Relaxed structures from a DFT study of these cases:
- a Si dangling bond (backed by two N and one O) with Sb in place of the Si near the interface of SiO2 on Si3N4
- a Si dangling bond (backed by two N and one O) near the interface of SiO2 on Si3N4

They can include metastable forms and reference structures, such as a clean host or a free molecule. Learned potentials proposed many of the starting structures, and made any amorphous part.

A periodic cell (H10N81O75SbSi96, charge -1, net moment 1 μB), relaxed in r2SCAN:
263
Lattice="11.3 0 0 0 11.3 0 0.0291 0.0511 25.4063" pbc="T T T"
O 6.347 10.153 0.142
O 0.828 3.356 0.193
Si 6.912 8.632 0.242
N 1.831 6.466 0.306
Si 3.245 9.738 0.281
O 10.558 10.597 0.271
O 9.005 5.926 0.356
N 10.752 7.866 0.412
O 5.039 5.96 0.804
N 4.225 8.381 0.803
N 1.707 9.264 0.837
Si 1.343 1.917 0.85
Si 6.13 4.807 1.101
N 3.81 11.129 1.082
N 8.372 2.959 1.299
Si 3.489 3.767 1.263
Si 5.541 10.925 1.276
Si 10.031 6.625 1.395
N 6.239 1.077 1.6
O 2.749 2.357 1.584
N 5.103 3.548 1.746
N 6.668 7.965 1.826
N 9.011 0.447 1.85
Si 1.543 6.083 1.901
Si 10.584 11.155 1.852
N 11.206 5.495 1.976
N 0.517 1.094 2.115
Si 7.784 1.518 2.114
N 2.711 4.893 2.285
N 7.176 5.259 2.411
Si 5.067 8.427 2.357
Si 1.337 9.181 2.525
Si 5.531 2.178 2.72
Si 8.092 3.836 2.737
N 11.049 9.811 2.812
N 5.245 10.06 2.802
Si 7.43 6.908 2.936
N 9.18 7.115 2.897
Si 3.795 11.024 2.87
N 1.502 7.525 3.027
H 10.309 9.133 2.965
N 7.097 2.537 3.422
Si 10.992 4.63 3.436
H 3.627 6.92 3.443
N 2.392 10.205 3.466
N 4.336 1.26 3.649
N 0.893 3.456 3.734
N 9.514 3.852 3.725
N 4.424 7.494 3.669
Si 0.678 1.744 3.759
Si 2.407 4.243 3.819
H 9.685 1.812 4.038
N 10.455 1.286 4.42
Si 9.681 6.726 4.532
N 11.185 6.005 4.634
N 6.842 7.36 4.571
N 2.452 5.677 4.696
Si 1.367 6.92 4.677
N 1.936 1.157 4.846
N 3.441 3.523 4.983
Si 1.883 10.732 5.045
Si 3.514 1.859 5.08
N 8.478 5.557 5.133
Si 5.255 7.206 5.137
H 7.42 2.47 5.181
Si 9.047 4.008 5.43
N 0.327 10.411 5.65
Si 10.285 0.318 5.756
N 9.276 7.79 5.844
Si 3.317 4.987 5.937
Si 7.801 6.841 5.917
N 8.067 2.711 5.951
N 4.875 5.667 6.015
N 1.864 7.7 6.181
N 3.067 10.152 6.203
H 10.909 4.933 6.331
N 8.923 10.691 6.27
H 5.55 10.687 6.401
N 5.071 8.279 6.539
N 10.214 4.252 6.621
N 4.153 1.537 6.68
Si 3.357 8.53 6.765
Si 9.299 9.092 6.885
Si 4.274 11.135 6.946
N 10.748 0.859 7.293
N 2.278 5.169 7.353
Si 5.798 5.273 7.423
N 7.011 6.557 7.397
Si 0.369 10.644 7.352
Si 7.471 2.49 7.535
N 6.063 3.543 7.647
Si 1.829 6.798 7.712
N 7.7 9.168 7.746
Si 7.987 10.902 7.742
Si 6.331 8.14 7.84
N 6.8 0.87 7.911
N 10.768 9.299 7.944
N 1.636 0.205 8.144
Si 4.671 2.549 8.074
Si 10.263 3.789 8.223
N 0.597 3.153 8.283
N 3.166 7.696 8.304
Si 0.534 1.49 8.404
N 8.929 2.717 8.504
Si 1.964 4.069 8.62
N 4.22 10.837 8.681
N 4.903 5.548 8.841
N 3.274 3.099 8.885
N 0.589 6.959 8.929
Si 5.665 0.368 9.224
N 8.878 11.176 9.192
Si 0.245 8.613 9.291
Si 4.293 7.022 9.427
Si 2.604 10.963 9.427
N 5.616 8.151 9.459
Si 9.404 1.474 9.595
N 10.224 4.862 9.566
H 5.269 4.987 9.602
N 5.098 1.855 9.703
N 1.703 9.545 9.87
N 11.089 1.268 9.972
H 9.36 4.863 10.087
N 1.708 4.836 10.158
Si 0.246 5.746 10.187
N 6.466 10.653 10.3
Si 3.571 2.296 10.413
N 2.42 0.989 10.669
Si 8.052 11.184 10.681
Si 5.867 9.141 10.839
N 10.902 8.691 10.885
N 8.44 1.586 10.995
N 3.86 6.497 11.027
H 8.79 7.058 11.036
Si 2.924 5.022 11.346
Si 0.654 0.863 11.374
Si 1.174 9.214 11.464
N 3.666 3.474 11.715
N 11.161 6.254 11.829
Si 9.97 7.548 11.762
O 7.039 8.744 11.933
N 4.466 9.176 11.912
N 8.702 10.757 12.242
Si 3.763 7.638 12.313
N 0.948 10.677 12.281
N 2.033 8.011 12.401
Si 9.082 1.171 12.505
N 10.787 1.599 12.608
O 2.226 5.412 12.777
O 5.609 4.733 12.931
Si 1.144 6.611 12.93
Si 7.435 9.936 13.014
N 6.086 11.062 13.044
Si 4.524 3.536 13.261
N 9.609 8.166 13.322
Si 4.609 10.241 13.318
H 10.184 8.979 13.526
O 3.265 11.13 13.53
O 5.406 2.241 13.606
O 8.041 1.632 13.694
N 4.658 7.047 13.75
Si 1.702 10.746 13.805
Si 6.013 5.957 13.912
O 7.46 6.748 13.887
Si 6.505 1.141 13.973
Si 0.123 1.89 14.146
O 1.204 3.082 14.21
O 0.822 6.877 14.511
Si 8.413 7.937 14.527
O 0.927 0.568 14.634
O 3.605 3.746 14.63
O 1.518 9.421 14.681
N 7.563 9.437 14.669
N 4.84 9.536 14.902
O 10.267 2.18 15.215
Si 4.515 7.904 15.247
O 6.204 5.152 15.319
Si 2.254 3.29 15.445
O 6.381 0.525 15.487
Si 1.524 8.011 15.458
Si 6.266 10.185 15.658
O 3.043 7.606 15.824
O 9.123 7.734 15.962
O 2.439 1.874 16.273
O 5.623 7.377 16.34
O 1.533 4.359 16.483
Si 6.323 5.942 16.725
Si 10.252 1.979 16.815
O 10.51 5.771 16.863
O 0.821 8.234 16.884
O 8.754 1.536 17.152
Si 9.302 6.77 17.249
O 0.099 0.947 17.269
O 7.818 6.087 17.345
O 6.09 9.963 17.267
Si 1.708 0.893 17.403
Si 0.223 4.65 17.452
O 1.995 10.568 17.488
O 10.59 3.346 17.571
O 5.461 5.074 17.739
Si 1.24 9.243 18.104
Si 7.973 1.77 18.541
O 4.657 2.783 18.537
O 7.271 3.231 18.585
O 6.833 0.685 18.695
O 9.669 7.507 18.657
O 11.112 9.698 18.728
Si 5.809 10.769 18.663
O 2.243 1.561 18.779
Si 5.802 3.897 18.787
O 4.365 0.164 18.881
O 0.61 5.068 18.945
O 2.123 8.384 19.182
Si 3.782 1.636 19.285
Si 9.996 8.842 19.542
O 9.063 1.478 19.687
O 8.581 9.584 19.759
O 6.056 9.823 19.96
O 5.803 4.653 20.202
O 3.843 6.522 20.212
Si 2.53 7.457 20.482
Si 0.768 4.965 20.563
O 3.816 2.055 20.837
O 1.855 3.8 20.789
O 1.32 6.458 20.932
Si 7.405 9.834 20.866
O 10.625 8.73 21.04
Si 4.85 5.596 21.115
Si 9.008 0.984 21.229
O 10.661 4.556 21.323
O 7.701 11.323 21.494
O 10.279 0.052 21.576
Si 3.075 3.235 21.702
O 2.93 8.455 21.701
O 9.013 2.403 22.009
O 4.042 4.515 22.002
O 5.796 6.561 21.979
O 7.329 8.696 22.013
Si 10.882 9.95 22.117
O 1.161 10.249 22.311
Si 10.088 3.545 22.487
Si 6.836 7.395 22.881
Si 2.229 9.208 22.943
O 2.624 2.538 23.048
O 11.282 2.686 23.1
O 8.102 6.443 23.261
O 10.158 9.462 23.47
O 1.525 4.724 23.561
O 9.296 4.26 23.73
O 1.295 8.158 23.76
Si 1.327 2.931 24.002
O 3.718 6.579 23.988
O 3.272 9.815 24.034
Si 8.329 5.349 24.45
N 6.153 7.79 24.396
Si 2.56 5.501 24.499
O 1.483 1.32 24.794
O 6.935 4.73 25.04
O 3.429 4.27 25.14
Si 4.73 7.176 25.128
Si 9.999 9.266 25.066
O 8.479 8.881 25.318
Sb 9.373 1.828 25.352
Si 1.11 7.979 25.352

A periodic cell (H10N81O75SbSi96, charge +2), relaxed in r2SCAN:
263
Lattice="11.3 0 0 0 11.3 0 0.0291 0.0511 25.4063" pbc="T T T"
Sb 9.545 2.116 0.065
O 6.307 10.138 0.137
Si 6.895 8.625 0.236
N 1.811 6.464 0.322
Si 3.223 9.716 0.29
O 10.547 10.605 0.308
O 8.995 5.905 0.376
N 10.731 7.871 0.42
O 5.013 5.924 0.797
N 4.204 8.354 0.803
O 11.117 3.017 0.87
N 1.689 9.255 0.865
Si 1.135 2.037 1.043
Si 6.125 4.779 1.075
N 3.781 11.128 1.093
N 8.229 3.022 1.263
Si 3.476 3.812 1.319
Si 5.514 10.908 1.276
Si 10.027 6.623 1.395
N 6.24 1.037 1.625
O 2.551 2.525 1.677
N 5.084 3.51 1.736
N 6.649 7.966 1.84
N 9.14 0.647 1.91
Si 1.551 6.133 1.941
Si 10.597 11.106 1.892
N 11.221 5.528 1.99
Si 7.772 1.539 2.094
N 0.618 0.918 2.22
N 2.728 4.959 2.332
N 7.125 5.261 2.422
Si 5.037 8.395 2.358
Si 1.319 9.182 2.557
Si 5.517 2.156 2.73
Si 8.037 3.85 2.745
N 5.195 10.038 2.794
Si 7.416 6.897 2.922
N 9.161 7.079 2.925
N 11.004 9.753 2.853
Si 3.755 11.024 2.885
H 10.286 9.044 2.952
N 1.511 7.538 3.064
N 7.078 2.533 3.424
Si 10.984 4.627 3.42
H 3.678 6.829 3.45
N 2.381 10.189 3.503
N 4.301 1.259 3.644
N 0.874 3.445 3.747
N 9.476 3.885 3.696
N 4.441 7.45 3.685
H 9.684 1.448 3.807
Si 0.684 1.716 3.82
Si 2.389 4.245 3.843
N 10.438 1.337 4.473
N 11.187 5.999 4.646
Si 9.697 6.739 4.556
N 6.867 7.234 4.611
N 2.443 5.672 4.734
Si 1.37 6.923 4.704
N 1.932 1.15 4.906
N 3.427 3.516 5
Si 3.511 1.852 5.105
Si 1.882 10.72 5.08
H 7.398 2.414 5.187
Si 5.25 7.135 5.16
N 8.555 5.524 5.286
Si 9.056 3.898 5.395
N 0.323 10.392 5.67
Si 10.279 0.303 5.764
N 9.272 7.794 5.865
N 8.041 2.669 5.955
Si 3.302 4.968 5.968
N 4.869 5.64 6.05
Si 7.825 6.834 6
N 1.857 7.706 6.202
N 3.077 10.149 6.223
H 10.935 4.886 6.276
N 8.916 10.688 6.281
H 5.551 10.638 6.445
N 5.07 8.23 6.549
N 10.235 4.214 6.594
N 4.175 1.526 6.686
Si 3.346 8.533 6.774
Si 9.303 9.101 6.916
Si 4.279 11.129 6.978
N 10.75 0.869 7.281
N 2.266 5.175 7.372
N 7.006 6.547 7.448
Si 0.369 10.646 7.368
Si 7.448 2.482 7.549
Si 5.792 5.258 7.473
N 6.051 3.536 7.66
Si 1.818 6.807 7.732
N 7.701 9.164 7.761
Si 7.978 10.904 7.759
N 6.792 0.867 7.929
Si 6.344 8.133 7.9
N 10.758 9.311 7.964
Si 4.654 2.543 8.094
N 1.629 0.217 8.154
N 0.548 3.185 8.268
Si 10.216 3.821 8.252
N 3.173 7.703 8.315
Si 0.52 1.497 8.402
N 8.909 2.736 8.501
Si 1.952 4.086 8.644
N 4.21 10.841 8.703
N 3.236 3.081 8.88
N 4.885 5.544 8.871
N 0.584 6.969 8.934
N 8.88 11.198 9.197
Si 5.652 0.372 9.255
Si 0.237 8.621 9.312
Si 2.595 10.978 9.448
Si 4.291 7.023 9.467
N 5.611 8.153 9.485
Si 9.387 1.503 9.613
N 10.186 4.916 9.554
H 5.228 4.976 9.639
N 5.08 1.863 9.712
N 1.7 9.546 9.869
N 11.085 1.307 9.964
H 9.327 4.92 10.088
N 1.679 4.832 10.171
Si 0.229 5.767 10.207
N 6.472 10.65 10.297
Si 3.557 2.308 10.437
N 2.4 1.005 10.676
Si 8.047 11.195 10.701
N 10.899 8.701 10.895
Si 5.861 9.153 10.874
N 8.424 1.603 11
N 3.831 6.508 11.043
H 8.779 7.082 11.037
Si 0.64 0.881 11.395
Si 2.904 5.028 11.372
Si 1.172 9.22 11.483
N 3.661 3.492 11.715
N 11.146 6.273 11.832
Si 9.949 7.567 11.781
O 7.044 8.759 11.941
N 4.453 9.194 11.918
N 8.704 10.775 12.245
Si 3.755 7.655 12.338
N 0.946 10.692 12.276
N 2.021 8.017 12.404
Si 9.075 1.191 12.518
N 10.78 1.622 12.597
O 2.198 5.417 12.789
O 5.601 4.764 12.925
Si 1.128 6.623 12.951
Si 7.434 9.955 13.026
N 6.085 11.082 13.036
Si 4.532 3.56 13.27
N 9.607 8.186 13.333
Si 4.604 10.268 13.334
O 3.252 11.15 13.525
O 5.409 2.259 13.589
H 10.2 8.98 13.555
O 8.039 1.651 13.697
N 4.648 7.07 13.757
Si 1.693 10.763 13.818
Si 6.01 5.98 13.921
O 7.454 6.776 13.894
Si 6.5 1.161 13.978
Si 0.116 1.916 14.146
O 1.218 3.085 14.172
O 0.81 6.893 14.523
Si 8.41 7.957 14.543
O 0.887 0.573 14.628
O 3.606 3.771 14.622
O 1.511 9.428 14.673
N 7.564 9.46 14.668
N 4.841 9.563 14.909
O 10.263 2.23 15.207
O 6.194 5.174 15.324
Si 4.509 7.932 15.258
Si 2.253 3.299 15.423
O 6.376 0.544 15.486
Si 1.516 8.028 15.472
Si 6.279 10.203 15.659
O 3.037 7.631 15.832
O 9.127 7.781 15.972
O 2.434 1.873 16.228
O 5.634 7.415 16.329
O 1.519 4.362 16.455
Si 6.332 5.983 16.72
Si 10.242 2.008 16.807
O 10.503 5.795 16.826
O 0.803 8.25 16.891
O 8.751 1.547 17.15
Si 9.308 6.798 17.244
O 0.089 0.973 17.252
O 7.826 6.115 17.334
O 6.158 9.962 17.263
Si 1.696 0.905 17.365
Si 0.208 4.671 17.41
O 1.976 10.582 17.468
O 10.578 3.371 17.575
O 5.467 5.149 17.756
Si 1.221 9.269 18.1
O 4.689 2.796 18.352
Si 7.974 1.796 18.537
O 7.283 3.262 18.572
Si 5.835 10.777 18.637
O 6.84 0.708 18.723
O 2.264 1.587 18.724
Si 5.804 3.913 18.728
O 9.679 7.517 18.663
O 11.1 9.727 18.739
O 4.377 0.164 18.762
O 0.599 5.124 18.9
Si 3.832 1.652 19.118
O 2.102 8.41 19.188
Si 9.989 8.858 19.54
O 9.059 1.517 19.7
O 8.571 9.592 19.774
O 6.037 9.846 19.956
O 5.739 4.604 20.184
O 3.851 6.566 20.202
Si 0.756 4.993 20.498
Si 2.524 7.48 20.467
O 3.938 2.125 20.66
O 1.832 3.809 20.731
O 1.334 6.454 20.94
Si 7.383 9.851 20.86
O 10.619 8.754 21.05
Si 4.843 5.608 21.078
Si 8.979 0.997 21.225
O 10.667 4.573 21.308
Si 3.14 3.245 21.499
O 7.683 11.333 21.506
O 10.259 0.086 21.606
O 2.906 8.467 21.71
O 8.971 2.418 22.032
O 3.984 4.551 21.973
O 5.806 6.525 21.982
O 7.296 8.713 22.019
Si 10.853 9.973 22.119
Si 10.056 3.56 22.436
O 1.13 10.277 22.368
O 2.667 2.44 22.8
Si 6.832 7.397 22.857
Si 2.202 9.213 22.942
O 11.268 2.679 23.042
O 8.119 6.469 23.259
O 10.135 9.48 23.487
Si 1.427 2.914 23.679
O 9.334 4.276 23.75
O 1.462 4.598 23.74
O 1.285 8.147 23.771
O 3.699 6.534 23.992
O 3.237 9.821 24.054
Si 8.327 5.375 24.435
N 6.149 7.766 24.398
Si 2.558 5.489 24.555
O 1.514 1.831 24.898
O 6.925 4.756 25.012
Si 4.726 7.152 25.117
Si 9.981 9.281 25.071
O 3.37 4.226 25.179
Si 1.087 7.981 25.357
O 8.467 8.904 25.376

A periodic cell (H10N81O75SbSi96, charge -1, net moment 1 μB), relaxed in r2SCAN:
263
Lattice="11.3 0 0 0 11.3 0 0.0291 0.0511 25.4063" pbc="T T T"
Sb 9.528 2.095 0.122
O 6.311 10.147 0.136
Si 6.891 8.632 0.247
N 1.807 6.467 0.328
Si 3.231 9.726 0.302
O 10.548 10.608 0.31
O 9.008 5.919 0.358
N 10.732 7.869 0.414
O 5.025 5.913 0.779
N 4.204 8.358 0.806
O 11.135 3.012 0.852
N 1.69 9.262 0.86
Si 1.147 2.032 1.042
Si 6.15 4.78 1.086
N 3.789 11.141 1.078
N 8.228 3.052 1.297
Si 3.486 3.817 1.318
Si 5.52 10.915 1.288
Si 10.024 6.627 1.411
N 6.259 1.046 1.628
O 2.57 2.52 1.649
N 5.095 3.514 1.725
N 6.646 7.964 1.825
N 9.145 0.677 1.851
Si 10.6 11.121 1.91
N 11.215 5.514 1.985
Si 1.54 6.13 1.953
Si 7.776 1.566 2.128
N 0.638 0.91 2.206
N 2.723 4.954 2.321
N 7.134 5.281 2.424
Si 5.046 8.412 2.374
Si 1.321 9.185 2.563
Si 5.519 2.159 2.734
Si 8.044 3.877 2.802
N 11.002 9.752 2.841
N 5.213 10.051 2.797
N 9.167 7.112 2.897
Si 3.763 11.021 2.879
Si 7.412 6.924 2.955
H 10.284 9.05 2.982
N 1.5 7.537 3.06
N 7.07 2.547 3.443
Si 10.989 4.61 3.434
H 3.642 6.881 3.475
N 2.386 10.19 3.49
N 4.305 1.264 3.626
N 0.89 3.427 3.725
N 9.504 3.838 3.722
N 4.427 7.478 3.685
Si 0.704 1.698 3.827
Si 2.395 4.242 3.845
H 9.719 1.846 4.107
N 10.469 1.269 4.453
Si 9.679 6.713 4.539
N 11.182 5.99 4.623
N 6.848 7.374 4.58
N 2.442 5.67 4.72
Si 1.363 6.917 4.718
N 1.962 1.142 4.889
N 3.448 3.522 4.981
Si 3.529 1.859 5.104
N 8.462 5.545 5.115
Si 1.904 10.714 5.09
H 7.439 2.448 5.224
Si 5.264 7.205 5.164
Si 9.057 4.007 5.456
N 0.345 10.4 5.665
Si 10.305 0.305 5.803
N 9.29 7.77 5.847
Si 7.81 6.838 5.927
N 8.109 2.689 5.964
Si 3.327 4.985 5.958
N 4.89 5.66 6.016
N 1.868 7.698 6.201
N 3.106 10.134 6.196
H 5.6 10.698 6.267
N 8.949 10.665 6.284
H 10.899 4.966 6.372
N 10.212 4.273 6.643
N 5.089 8.276 6.552
N 4.209 1.526 6.658
Si 3.374 8.523 6.791
Si 9.328 9.07 6.906
Si 4.35 11.113 6.9
N 10.769 0.835 7.333
N 2.291 5.16 7.358
Si 5.822 5.258 7.431
N 7.024 6.549 7.398
Si 0.39 10.626 7.38
Si 7.514 2.466 7.56
N 6.106 3.535 7.624
Si 1.839 6.784 7.734
N 7.728 9.147 7.761
Si 8.034 10.885 7.773
N 6.841 0.843 7.89
Si 6.351 8.133 7.866
N 10.793 9.268 7.945
N 1.665 0.178 8.143
Si 4.712 2.545 8.064
N 0.63 3.124 8.248
Si 10.294 3.754 8.238
N 3.185 7.673 8.308
Si 0.562 1.46 8.467
N 8.966 2.683 8.52
Si 1.986 4.041 8.622
N 4.292 10.786 8.608
N 4.927 5.533 8.844
N 3.317 3.098 8.868
N 0.594 6.943 8.93
Si 5.695 0.346 9.196
N 8.912 11.155 9.223
Si 0.276 8.603 9.307
Si 4.308 7.001 9.438
Si 2.669 10.931 9.408
N 5.625 8.133 9.47
N 10.235 4.844 9.563
H 5.266 4.952 9.602
Si 9.445 1.458 9.656
N 5.166 1.853 9.655
N 1.734 9.519 9.866
N 11.128 1.298 10.031
N 1.715 4.823 10.144
H 9.409 4.755 10.136
Si 0.251 5.73 10.186
N 6.467 10.634 10.294
Si 3.632 2.248 10.389
N 2.606 0.895 10.593
Si 8.045 11.174 10.692
Si 5.843 9.139 10.848
N 10.907 8.705 10.882
N 8.392 1.573 10.994
N 3.853 6.489 11.026
H 8.793 7.074 11.006
Si 2.921 5.002 11.337
Si 0.737 1.077 11.514
Si 1.165 9.277 11.47
N 3.683 3.466 11.685
Si 9.97 7.559 11.742
N 11.153 6.255 11.814
N 4.43 9.181 11.908
O 6.992 8.729 11.954
Si 3.73 7.64 12.305
N 0.926 10.731 12.28
N 8.634 10.76 12.269
N 2.014 8.03 12.409
Si 8.974 1.185 12.546
N 10.595 1.626 12.692
O 2.216 5.418 12.76
Si 1.132 6.619 12.915
O 5.596 4.713 12.952
Si 7.369 9.942 13.015
N 6.018 11.06 13.055
Si 4.477 3.536 13.254
N 9.597 8.169 13.305
Si 4.54 10.246 13.322
H 10.134 9.014 13.481
O 3.215 11.136 13.586
O 7.917 1.657 13.717
O 5.294 2.219 13.653
N 4.636 7.042 13.746
Si 1.631 10.795 13.811
Si 5.99 5.955 13.911
O 7.444 6.739 13.895
Si 6.409 1.135 13.996
Si 0.036 1.933 14.145
O 1.123 3.13 14.215
O 0.791 6.877 14.499
Si 8.397 7.944 14.502
O 3.547 3.788 14.614
O 0.846 0.606 14.66
N 7.526 9.428 14.661
O 1.433 9.456 14.691
N 4.799 9.533 14.908
Si 4.47 7.906 15.232
O 10.245 2.281 15.284
O 6.175 5.17 15.336
Si 2.198 3.314 15.411
Si 1.476 8.033 15.43
O 6.315 0.507 15.511
Si 6.237 10.164 15.642
O 2.994 7.624 15.805
O 9.106 7.76 15.949
O 2.405 1.895 16.243
O 5.57 7.402 16.348
O 1.497 4.37 16.491
Si 6.294 5.987 16.718
O 10.445 5.761 16.843
Si 10.24 2.016 16.855
O 0.786 8.227 16.881
O 8.745 1.544 17.186
Si 9.272 6.797 17.229
O 0.07 0.961 17.303
O 6.143 9.933 17.264
Si 1.678 0.9 17.35
Si 0.185 4.67 17.431
O 7.782 6.136 17.355
O 1.964 10.574 17.461
O 10.587 3.356 17.675
O 5.447 5.137 17.763
Si 1.21 9.254 18.074
O 4.684 2.781 18.357
Si 7.959 1.786 18.557
O 7.268 3.252 18.599
Si 5.827 10.758 18.624
O 6.826 0.695 18.732
O 2.257 1.561 18.725
Si 5.789 3.907 18.733
O 9.651 7.525 18.65
O 11.096 9.716 18.732
O 4.371 0.149 18.769
O 0.587 5.18 18.906
Si 3.821 1.637 19.115
O 2.089 8.405 19.182
Si 9.979 8.858 19.532
O 9.04 1.507 19.722
O 8.568 9.605 19.774
O 6.032 9.84 19.956
O 5.727 4.605 20.187
O 3.843 6.571 20.199
Si 0.749 5.006 20.496
Si 2.516 7.488 20.467
O 3.925 2.123 20.655
O 1.833 3.821 20.703
Si 7.378 9.851 20.862
O 1.335 6.459 20.958
O 10.605 8.75 21.044
Si 4.835 5.615 21.079
Si 8.975 0.993 21.247
O 10.663 4.571 21.294
Si 3.127 3.25 21.491
O 7.674 11.33 21.519
O 10.253 0.076 21.613
O 2.906 8.475 21.705
O 8.973 2.417 22.042
O 3.975 4.554 21.964
O 5.8 6.535 21.973
O 7.291 8.71 22.011
Si 10.85 9.961 22.128
Si 10.059 3.566 22.443
O 1.13 10.266 22.355
O 2.656 2.449 22.787
Si 6.821 7.403 22.87
O 11.282 2.687 23.017
Si 2.204 9.209 22.954
O 8.11 6.477 23.249
O 10.141 9.474 23.492
Si 1.426 2.924 23.689
O 9.342 4.315 23.715
O 1.467 4.608 23.733
O 1.288 8.143 23.771
O 3.698 6.54 23.996
O 3.238 9.825 24.051
Si 8.334 5.386 24.435
N 6.138 7.781 24.392
Si 2.557 5.498 24.569
O 1.522 1.829 24.885
O 6.935 4.759 25.001
Si 4.725 7.159 25.133
Si 9.984 9.283 25.088
O 3.368 4.226 25.171
O 8.46 8.906 25.345
Si 1.089 7.987 25.368
